Relaxed surfaces of GeMgCs2S4 (P42/nnm)

Miller indices refer to the conventional cell with roughly a = 5.4 Å, c = 14.1 Å. A slab's termination, or an adsorbate's site, needn't be the most stable one. Unless it was free, the lattice is the bulk crystal's, which may come from another functional.

A (100) slab (16 Cs, 8 Ge, 8 Mg and 32 S atoms), relaxed in r2SCAN+rVV10 with the first 28 atoms held:
64
Lattice="10.7953 0 0 0 14.2758 0 0 0 27.1753" pbc="T T F"
S 1.251 1.353 12.14
S 6.649 1.353 12.14
S 4.147 12.923 12.14
S 9.544 12.923 12.14
Cs 4.048 3.569 12.238
Cs 9.446 3.569 12.238
Cs 1.349 10.707 12.238
Cs 6.747 10.707 12.238
S 1.448 5.785 12.337
S 6.846 5.785 12.337
S 3.95 8.49 12.337
S 9.347 8.49 12.337
Mg 2.699 0 13.588
Mg 8.096 0 13.588
Ge 2.699 7.138 13.588
Ge 8.096 7.138 13.588
S 3.95 5.785 14.839
S 9.347 5.785 14.839
S 1.448 8.49 14.839
S 6.846 8.49 14.839
Cs 1.349 3.569 14.937
Cs 6.747 3.569 14.937
Cs 4.048 10.707 14.937
Cs 9.446 10.707 14.937
S 4.147 1.353 15.036
S 9.544 1.353 15.036
S 1.251 12.923 15.036
S 6.649 12.923 15.036
Cs 3.832 11.397 8.343
Cs 7.025 3.223 8.782
Cs 1.412 4.152 8.976
Cs 9.193 10.473 9.154
S 9.211 6.143 9.305
S 1.903 8.299 9.426
S 4.343 1.187 9.459
S 9.736 1.553 9.495
S 5.74 8.882 9.494
S 1.011 12.937 9.542
S 4.599 5.699 9.63
S 6.726 12.821 9.556
Mg 7.011 6.794 10.12
Ge 3.93 7.729 10.146
Mg 2.663 0.008 10.587
Ge 10.542 0.053 10.77
Mg 0.012 7.125 10.825
Ge 5.663 14.208 10.779
Ge 0.253 0.053 16.406
Mg 10.783 7.125 16.35
Ge 5.132 14.208 16.397
Mg 8.133 0.008 16.589
Ge 6.865 7.729 17.029
Mg 3.785 6.794 17.055
S 6.196 5.699 17.545
S 4.069 12.821 17.619
S 9.784 12.937 17.634
S 6.452 1.187 17.716
S 1.06 1.553 17.681
S 8.893 8.299 17.749
S 5.055 8.882 17.682
S 1.585 6.143 17.871
Cs 1.602 10.473 18.022
Cs 9.384 4.152 18.199
Cs 3.77 3.223 18.393
Cs 6.963 11.397 18.832

A (001) slab (4 Cs, 2 Ge, 2 Mg and 8 S atoms), relaxed in r2SCAN+rVV10:
16
Lattice="5.3977 0 0 0 5.3977 0 0 0 30.6558" pbc="T T F"
Cs 1.415 1.415 8.415
S 4.124 1.205 10.306
S 1.205 4.124 10.306
Mg 2.733 2.733 11.671
Ge 5.368 5.368 11.687
S 1.247 1.247 13.016
S 4.14 4.14 13.091
Cs 4.057 1.358 15.328
Cs 1.358 4.057 15.328
S 1.441 1.441 17.565
S 3.946 3.946 17.64
Mg 0.034 0.034 18.985
Ge 2.67 2.67 18.969
S 3.904 1.425 20.35
S 1.425 3.904 20.35
Cs 4.114 4.114 22.241

A (100) slab (24 Cs, 12 Ge, 12 Mg and 48 S atoms), relaxed in r2SCAN+rVV10 with the first 36 atoms held:
96
Lattice="10.7953 0 0 0 14.2758 0 0 0 32.573" pbc="T T F"
Mg 2.699 0 13.588
Mg 8.096 0 13.588
Ge 2.699 7.138 13.588
Ge 8.096 7.138 13.588
S 3.95 5.785 14.839
S 9.347 5.785 14.839
S 1.448 8.49 14.839
S 6.846 8.49 14.839
Cs 1.349 3.569 14.937
Cs 6.747 3.569 14.937
Cs 4.048 10.707 14.937
Cs 9.446 10.707 14.937
S 4.147 1.353 15.036
S 9.544 1.353 15.036
S 1.251 12.923 15.036
S 6.649 12.923 15.036
Ge 0 0 16.286
Ge 5.398 0 16.286
Mg 0 7.138 16.286
Mg 5.398 7.138 16.286
S 1.251 1.353 17.537
S 6.649 1.353 17.537
S 4.147 12.923 17.537
S 9.544 12.923 17.537
Cs 4.048 3.569 17.636
Cs 9.446 3.569 17.636
Cs 1.349 10.707 17.636
Cs 6.747 10.707 17.636
S 1.448 5.785 17.734
S 6.846 5.785 17.734
S 3.95 8.49 17.734
S 9.347 8.49 17.734
Mg 2.699 0 18.985
Mg 8.096 0 18.985
Ge 2.699 7.138 18.985
Ge 8.096 7.138 18.985
Cs 3.806 11.363 8.243
Cs 7.091 3.244 8.555
Cs 1.464 4.174 8.891
Cs 9.091 10.559 9.08
S 9.226 6.123 9.275
S 4.357 1.345 9.355
S 9.755 1.528 9.378
S 1.923 8.268 9.359
S 5.735 8.874 9.435
S 0.969 12.909 9.421
S 6.671 12.916 9.38
S 4.657 5.685 9.541
Mg 7.055 6.825 10.125
Ge 3.944 7.689 10.083
Mg 2.636 0.073 10.362
Ge 5.675 0.047 10.646
Ge 10.503 0.011 10.683
Mg 0.006 7.167 10.78
S 4.079 13.062 11.886
S 1.271 1.259 11.985
S 6.792 1.39 12.013
Cs 9.485 3.671 11.996
Cs 1.343 10.689 12.038
S 9.418 12.901 12.035
Cs 4.151 3.577 12.107
Cs 6.609 10.778 12.119
S 9.265 8.529 12.224
S 1.494 5.817 12.254
S 4.028 8.388 12.292
S 6.829 5.851 12.356
S 3.967 5.851 20.217
S 9.301 5.817 20.319
S 6.767 8.388 20.281
S 1.53 8.529 20.349
Cs 6.644 3.577 20.466
Cs 9.452 10.689 20.535
Cs 4.186 10.778 20.454
S 1.378 12.901 20.538
S 9.524 1.259 20.588
S 4.003 1.39 20.56
Cs 1.31 3.671 20.577
S 6.717 13.062 20.687
Mg 10.789 7.167 21.793
Ge 0.292 0.011 21.89
Ge 5.12 0.047 21.927
Mg 8.159 0.073 22.211
Mg 3.74 6.825 22.448
Ge 6.851 7.689 22.49
S 6.138 5.685 23.032
S 5.06 8.874 23.138
S 6.438 1.345 23.218
S 1.04 1.528 23.195
S 8.872 8.268 23.214
S 4.125 12.916 23.193
S 9.827 12.909 23.152
S 1.569 6.123 23.298
Cs 1.704 10.559 23.493
Cs 9.332 4.174 23.682
Cs 3.705 3.244 24.018
Cs 6.989 11.363 24.33
